Relaxed point defects in Sr3Ti2O7 (I4/mmm)

Each is one defect in a periodic cell, named by the atoms that it adds and removes. Nearby atoms may have rearranged, and its site needn't be the most stable one. Unless it was free, the lattice is the bulk crystal's, which may come from another functional.

One O vacancy (O62Sr27Ti18, charge +2), loosely relaxed in r2SCAN:
107
Lattice="11.7063 0 0 0 11.7063 0 5.8531 5.8531 10.1716" pbc="T T T"
O 1.948 1.946 0
O 5.854 1.879 0
Sr 3.831 3.828 0.002
Sr 7.873 3.83 -0.001
O 1.881 5.852 0
Sr -0.001 7.804 0
Sr 7.805 11.703 0.001
Sr 11.705 11.705 0.001
O 5.851 3.961 1.81
O 3.959 5.852 1.812
O 7.744 5.853 1.807
O 5.852 7.745 1.808
O 9.749 3.899 1.949
O 9.749 7.801 1.95
O 3.899 9.749 1.95
O 7.802 9.748 1.95
Ti 1.943 1.941 1.984
Ti 5.852 1.946 1.97
Ti 9.76 1.94 1.983
O 11.704 1.949 1.964
O 3.9 1.951 1.952
O 7.803 1.952 1.95
O 1.952 3.899 1.951
Ti 1.952 5.849 1.97
Ti 9.761 5.849 1.968
O 11.704 5.848 2.02
O 1.952 7.802 1.951
Ti 1.943 9.757 1.983
Ti 5.852 9.755 1.968
Ti 9.759 9.756 1.981
O 11.704 9.752 1.964
O 1.949 11.703 1.963
O 5.849 11.705 2.021
O 9.75 11.703 1.965
Ti 5.856 5.852 2.169
Sr 3.865 3.864 3.745
Sr 7.842 3.858 3.746
Sr 3.862 7.84 3.745
Sr 7.846 7.844 3.748
Sr 11.707 11.706 3.709
Sr 11.705 3.876 3.753
Sr 11.706 7.82 3.751
Sr 3.88 11.702 3.752
Sr 7.819 11.702 3.752
O 9.66 5.849 3.915
O 13.745 5.849 3.918
O 5.849 9.659 3.915
O 9.744 9.744 3.94
O 13.668 9.74 3.942
O 5.848 13.748 3.917
O 9.74 13.665 3.94
O 13.671 13.668 3.942
O 5.858 5.852 3.976
O 3.891 3.889 6.227
O 7.818 3.892 6.229
O 3.893 7.813 6.227
O 7.814 7.811 6.229
O 11.702 11.703 6.194
O 11.708 3.809 6.253
O 11.708 7.896 6.254
O 3.813 11.708 6.252
O 7.898 11.706 6.254
Sr 9.738 5.853 6.417
Sr 13.679 5.853 6.416
Sr 5.853 9.736 6.416
Sr 9.712 9.713 6.42
Sr 13.699 9.714 6.425
Sr 5.856 13.679 6.416
Sr 9.715 13.697 6.421
Sr 13.693 13.695 6.424
Sr 5.852 5.851 6.461
Ti 11.703 11.704 7.997
O 11.71 5.851 8.148
O 5.853 11.707 8.149
O 7.807 5.853 8.205
O 15.609 5.853 8.206
O 5.855 7.804 8.205
Ti 7.8 7.8 8.188
O 9.757 7.808 8.219
Ti 11.707 7.801 8.202
O 13.659 7.806 8.22
Ti 15.615 7.8 8.186
O 7.81 9.755 8.22
O 15.608 9.755 8.22
Ti 7.799 11.707 8.201
Ti 15.607 11.707 8.2
O 7.81 13.656 8.22
O 15.607 13.657 8.217
O 5.855 15.608 8.206
Ti 7.8 15.615 8.187
O 9.757 15.604 8.219
Ti 11.707 15.61 8.199
O 13.659 15.605 8.219
Ti 15.615 15.615 8.185
O 11.706 9.812 8.36
O 9.814 11.704 8.362
O 13.598 11.705 8.356
O 11.706 13.596 8.36
Sr 9.754 5.852 10.17
O 15.611 7.8 10.17
Sr 5.855 9.752 10.171
O 15.677 11.704 10.169
Sr 9.683 13.727 10.171
Sr 13.73 13.727 10.168
O 7.8 15.61 10.17
O 15.611 15.61 10.169
O 11.706 15.677 10.17

One O vacancy (O62Sr27Ti18, charge +2), relaxed in HSE06:
107
Lattice="11.7063 0 0 0 11.7063 0 5.8531 5.8531 10.1716" pbc="T T T"
Sr 7.878 3.826 -0.001
O 1.884 5.851 -0.001
O 5.853 9.821 -0.001
Sr -0.001 11.705 -0.001
O 5.851 3.962 1.814
O 3.96 5.852 1.817
O 7.741 5.852 1.816
O 5.851 7.742 1.817
O 3.902 1.952 1.949
O 7.802 1.952 1.948
O 1.953 3.902 1.949
O 9.751 3.902 1.948
O 1.952 7.802 1.948
O 9.752 7.802 1.948
O 3.902 9.751 1.948
O 7.802 9.751 1.948
Ti 1.946 1.944 1.982
Ti 5.853 1.944 1.971
Ti 9.76 1.944 1.981
O 11.706 1.949 1.961
Ti 1.95 5.851 1.971
Ti 9.762 5.851 1.971
O 11.705 5.852 2.016
Ti 1.946 9.758 1.981
Ti 5.853 9.756 1.971
Ti 9.76 9.757 1.981
O 11.706 9.756 1.962
O 1.949 11.705 1.961
O 5.853 11.705 2.017
O 9.755 11.705 1.962
Ti 5.854 5.85 2.188
Sr 3.859 3.858 3.748
Sr 7.849 3.852 3.749
Sr 11.706 3.875 3.748
Sr 3.855 7.846 3.748
Sr 7.853 7.85 3.75
Sr 11.705 7.825 3.747
Sr 3.878 11.702 3.747
Sr 7.826 11.703 3.748
Sr 11.708 11.707 3.71
O 9.665 5.85 3.905
O 13.74 5.851 3.905
O 5.851 9.664 3.905
O 9.747 9.747 3.925
O 13.666 9.744 3.926
O 5.851 13.743 3.905
O 9.744 13.665 3.925
O 13.669 13.667 3.926
O 5.857 5.853 3.974
O 3.891 3.888 6.244
O 7.815 3.891 6.244
O 3.893 7.812 6.244
O 7.812 7.81 6.245
O 11.702 11.703 6.195
O 11.706 3.814 6.264
O 11.708 7.892 6.264
O 3.817 11.706 6.264
O 7.894 11.705 6.264
Sr 9.732 5.854 6.422
Sr 13.682 5.853 6.422
Sr 5.853 9.731 6.422
Sr 9.707 9.706 6.42
Sr 13.704 9.709 6.422
Sr 5.855 13.681 6.421
Sr 9.71 13.703 6.42
Sr 13.699 13.7 6.422
Sr 5.85 5.85 6.458
Ti 11.705 11.706 7.982
O 7.803 5.851 8.207
O 11.706 5.851 8.152
O 15.61 5.851 8.209
O 5.853 7.8 8.208
Ti 7.798 7.799 8.189
O 9.756 7.805 8.221
Ti 11.705 7.799 8.199
O 13.656 7.805 8.221
Ti 15.612 7.798 8.189
O 7.807 9.754 8.221
O 15.607 9.754 8.221
O 5.854 11.704 8.153
Ti 7.798 11.705 8.198
Ti 15.61 11.705 8.198
O 7.807 13.654 8.221
O 15.606 13.654 8.22
O 5.853 15.607 8.208
Ti 7.798 15.613 8.188
O 9.756 15.604 8.221
Ti 11.705 15.611 8.198
O 13.656 15.604 8.221
Ti 15.612 15.613 8.188
O 11.707 9.814 8.352
O 9.817 11.704 8.353
O 13.598 11.704 8.352
O 11.707 13.595 8.355
Sr 9.752 5.851 10.171
O 11.706 7.736 10.17
O 7.8 7.799 10.171
O 15.612 7.799 10.17
Sr 9.68 9.679 10.17
Sr 5.853 9.75 10.171
O 15.674 11.705 10.17
Sr 5.853 13.659 10.17
Sr 9.68 13.73 10.17
Sr 13.732 13.73 10.17
O 7.8 15.61 10.17
O 15.612 15.61 10.17
Sr 13.66 17.557 10.17

One O vacancy (O62Sr27Ti18, charge +1, atomic moments summing to 0.9 μB), relaxed in HSE06:
107
Lattice="11.7063 0 0 0 11.7063 0 5.8531 5.8531 10.1716" pbc="T T T"
O 1.946 1.945 0.008
O 5.853 1.884 0.008
O 9.759 1.946 0.008
O 1.885 5.852 0.009
O 9.82 5.852 0.008
O 1.946 9.758 0.008
O 5.853 9.82 0.009
O 9.759 9.758 0.008
O 5.851 3.963 1.82
O 3.962 5.852 1.821
O 7.741 5.852 1.82
O 5.851 7.741 1.821
Ti 1.946 1.943 1.976
Ti 5.853 1.942 1.967
Ti 9.761 1.943 1.975
O 11.706 1.948 1.967
O 3.902 1.952 1.954
O 7.802 1.953 1.954
O 1.953 3.902 1.954
O 9.752 3.902 1.954
Ti 1.947 5.851 1.966
Ti 9.763 5.85 1.966
O 11.705 5.852 2.022
O 1.953 7.802 1.954
O 9.752 7.802 1.953
Ti 1.946 9.758 1.975
O 3.902 9.751 1.953
Ti 5.853 9.758 1.966
O 7.802 9.751 1.954
Ti 9.761 9.757 1.975
O 11.705 9.755 1.967
O 1.949 11.705 1.966
O 5.853 11.705 2.023
O 9.755 11.705 1.967
Ti 5.854 5.85 2.19
Sr 11.707 11.704 3.714
Sr 3.854 3.852 3.751
Sr 7.852 3.851 3.752
Sr 11.706 3.876 3.753
Sr 11.706 7.826 3.753
Sr 3.853 7.851 3.752
Sr 7.853 7.851 3.752
Sr 3.878 11.703 3.753
Sr 7.827 11.703 3.753
O 9.664 5.851 3.907
O 13.744 5.851 3.908
O 5.852 9.664 3.907
O 9.746 9.745 3.928
O 13.666 9.744 3.929
O 5.852 13.744 3.907
O 9.745 13.665 3.929
O 13.667 13.666 3.929
O 5.855 5.852 3.978
O 3.891 3.889 6.231
O 7.815 3.889 6.231
O 3.891 7.813 6.231
O 7.813 7.812 6.231
O 11.703 11.704 6.19
O 11.706 3.813 6.252
O 11.707 7.89 6.253
O 3.816 11.705 6.252
O 7.892 11.705 6.253
Sr 9.732 5.853 6.429
Sr 13.68 5.852 6.429
Sr 5.853 9.731 6.429
Sr 9.708 9.707 6.43
Sr 13.703 9.708 6.43
Sr 5.853 13.679 6.429
Sr 9.709 13.702 6.429
Sr 13.702 13.701 6.43
Sr 5.852 5.852 6.471
Ti 11.706 11.705 7.984
O 7.804 5.851 8.208
O 11.706 5.851 8.155
O 15.609 5.851 8.209
O 5.853 7.802 8.208
Ti 7.798 7.798 8.182
O 9.758 7.805 8.222
Ti 11.706 7.797 8.192
O 13.654 7.805 8.222
Ti 15.613 7.798 8.182
O 7.806 9.756 8.222
O 15.606 9.756 8.222
O 5.853 11.704 8.155
Ti 7.797 11.706 8.192
Ti 15.613 11.704 8.192
O 7.806 13.652 8.222
O 15.606 13.653 8.222
O 5.853 15.607 8.208
Ti 7.798 15.612 8.181
O 9.758 15.604 8.222
Ti 11.705 15.613 8.192
O 13.654 15.605 8.222
Ti 15.613 15.613 8.181
O 11.707 9.816 8.356
O 9.817 11.705 8.357
O 13.596 11.704 8.356
O 11.707 13.593 8.358
Sr 5.853 5.851 10.154
Sr 9.753 5.852 10.154
Sr 13.66 5.851 10.154
Sr 9.678 9.676 10.156
Sr 13.734 9.677 10.157
Sr 5.853 9.751 10.154
Sr 5.853 13.658 10.154
Sr 9.678 13.732 10.156
Sr 13.734 13.732 10.156
